Relaxed surfaces of Cs4VSe4 (P42/nmc)

Miller indices refer to the conventional cell with roughly a = 10.0 Å, c = 7.6 Å. A slab's termination, or an adsorbate's site, needn't be the most stable one. Unless it was free, the lattice is the bulk crystal's, which may come from another functional.

A (110) slab (16 Cs, 16 Se and 4 V atoms, net moment 4 μB), relaxed in r2SCAN:
36
Lattice="7.5183 0 0 0 14.0727 0 0 0 27.3491" pbc="T T F"
Cs 0.676 1.4 8.24
Cs 3.083 5.636 8.24
Cs 6.842 8.436 8.24
Cs 4.435 12.673 8.24
Se 4.265 2.217 8.73
Se 7.012 4.82 8.73
Se 3.253 9.253 8.73
Se 0.506 11.856 8.73
V 5.639 3.518 10.132
V 1.88 10.555 10.132
Se 6.857 2.056 11.542
Se 4.42 4.98 11.542
Se 0.661 9.092 11.542
Se 3.098 12.017 11.542
Cs 3.001 1.606 12.137
Cs 0.759 5.43 12.137
Cs 4.518 8.642 12.137
Cs 6.76 12.467 12.137
Cs 6.76 1.606 15.212
Cs 4.518 5.43 15.212
Cs 0.759 8.642 15.212
Cs 3.001 12.467 15.212
Se 3.098 2.056 15.807
Se 0.661 4.98 15.807
Se 4.42 9.092 15.807
Se 6.857 12.017 15.807
V 1.88 3.518 17.217
V 5.639 10.555 17.217
Se 0.506 2.217 18.619
Se 3.253 4.82 18.619
Se 7.012 9.253 18.619
Se 4.265 11.856 18.619
Cs 4.435 1.4 19.11
Cs 6.842 5.636 19.11
Cs 3.083 8.436 19.11
Cs 0.676 12.673 19.11

A (210) slab (24 Cs, 24 Se and 6 V atoms, net moment 6 μB), relaxed in r2SCAN with the first 32 atoms held:
54
Lattice="7.5183 0 0 0 22.251 0 0 0 32.48" pbc="T T F"
Se 3.156 22.026 12.453
Cs 6.772 10.994 12.64
V 5.639 5.563 12.902
Cs 6.772 0.131 13.165
Se 3.156 11.35 13.352
Se 6.915 3.787 13.79
Cs 4.506 14.725 13.884
Cs 3.013 3.075 14.146
Se 0.604 14.014 14.24
Se 4.363 6.451 14.678
Cs 0.746 17.67 14.865
V 1.88 12.238 15.127
Cs 0.746 6.806 15.39
Se 4.363 18.026 15.577
Se 0.604 10.462 16.015
Cs 3.013 21.401 16.109
Cs 4.506 9.751 16.371
Se 6.915 20.689 16.465
Se 3.156 13.126 16.903
Cs 6.772 2.094 17.09
V 5.639 18.913 17.353
Cs 6.772 13.482 17.615
Se 3.156 2.45 17.802
Se 6.915 17.138 18.24
Cs 4.506 5.825 18.334
Cs 3.013 16.426 18.596
Se 0.604 5.113 18.69
Se 4.363 19.801 19.128
Cs 0.746 8.769 19.315
V 1.88 3.338 19.578
Cs 0.746 20.157 19.84
Se 4.363 9.125 20.027
Cs 6.944 19.932 8.155
Se 3.282 20.336 8.939
Cs 4.434 1.501 9.527
Se 0.573 0.638 9.737
Cs 0.665 4.216 10.419
V 1.896 21.141 10.649
Se 4.301 4.744 11.14
Se 0.588 19.372 11.5
Cs 3.064 8.122 11.728
Se 6.952 7.306 12.003
Cs 4.477 18.765 12.001
Se 0.566 1.594 20.477
Cs 3.041 12.387 20.479
Cs 4.454 0.778 20.752
Se 6.93 11.779 20.98
Se 3.217 4.156 21.34
V 5.622 10.011 21.831
Cs 6.853 4.684 22.061
Se 6.945 8.262 22.743
Cs 3.084 7.4 22.953
Se 4.236 10.815 23.541
Cs 0.574 11.22 24.325

A (100) slab (16 Cs, 16 Se and 4 V atoms, net moment 4 μB), relaxed in r2SCAN:
36
Lattice="7.5183 0 0 0 9.9509 0 0 0 36.8681" pbc="T T F"
Cs 7.023 2.488 8.176
Se 3.349 2.488 9.103
Se 0.641 0.52 10.916
Se 0.641 4.455 10.916
V 1.944 2.488 10.985
Cs 4.523 5.211 11.15
Cs 4.523 9.715 11.15
Se 3.134 2.488 13.045
Cs 0.73 7.463 13.032
Cs 6.837 2.488 13.747
Se 4.329 7.463 13.977
Se 6.925 5.479 15.912
V 5.656 7.463 15.933
Se 6.925 9.447 15.912
Cs 3.005 0.279 15.976
Cs 3.005 4.696 15.976
Se 4.401 7.463 17.934
Cs 6.761 2.488 18.146
Cs 0.757 7.463 18.722
Se 3.118 2.488 18.934
V 1.862 2.488 20.935
Cs 4.514 5.255 20.892
Cs 4.514 9.672 20.892
Se 0.594 0.504 20.956
Se 0.594 4.472 20.956
Se 3.189 2.488 22.891
Cs 0.682 7.463 23.121
Cs 6.789 2.488 23.836
Se 4.384 7.463 23.823
Cs 2.995 0.236 25.718
Cs 2.995 4.74 25.718
V 5.574 7.463 25.883
Se 6.877 5.496 25.953
Se 6.877 9.431 25.953
Se 4.169 7.463 27.765
Cs 0.496 7.463 28.692

A (221) slab (32 Cs, 32 Se and 8 V atoms, net moment 8 μB), relaxed in r2SCAN with the first 36 atoms held:
72
Lattice="14.0727 0 0 7.0364 16.6015 0 0 0 31.1574" pbc="T T F"
Se 9.151 10.685 12.458
Cs 12.521 12.146 12.521
Cs 8.588 3.67 12.896
Se 16.187 11.778 12.97
V 10.555 8.934 13.189
Se 16.187 6.09 13.408
Cs 8.588 14.199 13.481
Cs 12.521 5.723 13.857
Se 9.151 7.184 13.919
Se 18.995 14.09 14.052
Cs 15.625 15.551 14.114
Cs 5.485 7.075 14.49
Se 11.958 15.183 14.563
V 17.591 12.339 14.782
Se 11.958 9.495 15.001
Cs 12.521 1.002 15.075
Cs 15.625 9.127 15.45
Se 4.922 10.589 15.513
Se 2.114 0.893 15.645
Cs 5.485 2.354 15.707
Cs 8.588 10.48 16.083
Se 9.151 1.987 16.156
V 10.555 15.744 16.375
Se 16.187 12.9 16.594
Cs 15.625 4.407 16.668
Cs 12.521 12.532 17.043
Se 9.151 13.993 17.106
Se 11.958 4.298 17.238
Cs 8.588 5.759 17.301
Se 4.922 5.391 17.75
Cs 19.557 13.884 17.676
V 10.555 2.547 17.969
Se 11.958 16.305 18.188
Cs 12.521 7.812 18.261
Cs 15.625 15.937 18.637
Se 11.958 0.797 18.699
Se 11.408 0.91 8.466
Cs 5.788 4.324 8.844
Se 9.413 3.963 9.284
Cs 12.84 5.005 9.308
Se 2.292 4.823 9.738
V 10.302 1.99 10.062
Cs 8.552 7.515 10.346
Cs 17.86 14.595 10.715
Se 8.57 0.658 10.86
Se 4.947 7.346 10.851
Cs 15.531 8.635 10.955
Se 11.92 8.304 11.362
Cs 5.166 0.44 11.549
V 3.573 5.534 11.583
Se 11.817 2.475 11.771
Cs 5.603 10.66 12.051
Cs 1.423 2.625 12.445
Se 5.001 3.762 12.355
Cs 5.614 8.857 18.713
Se 16.108 7.72 18.802
Cs 1.433 0.822 19.106
Se 9.293 9.007 19.386
V 3.463 5.948 19.574
Cs 15.943 11.042 19.608
Se 9.189 3.178 19.796
Cs 5.578 2.847 20.202
Se 2.089 4.135 20.307
Se 12.539 10.823 20.297
Cs 10.286 13.489 20.443
Cs 12.557 3.967 20.811
V 10.807 9.491 21.096
Se 4.744 6.658 21.419
Cs 8.269 6.477 21.849
Se 11.696 7.519 21.873
Cs 15.321 7.158 22.314
Se 9.702 10.572 22.692
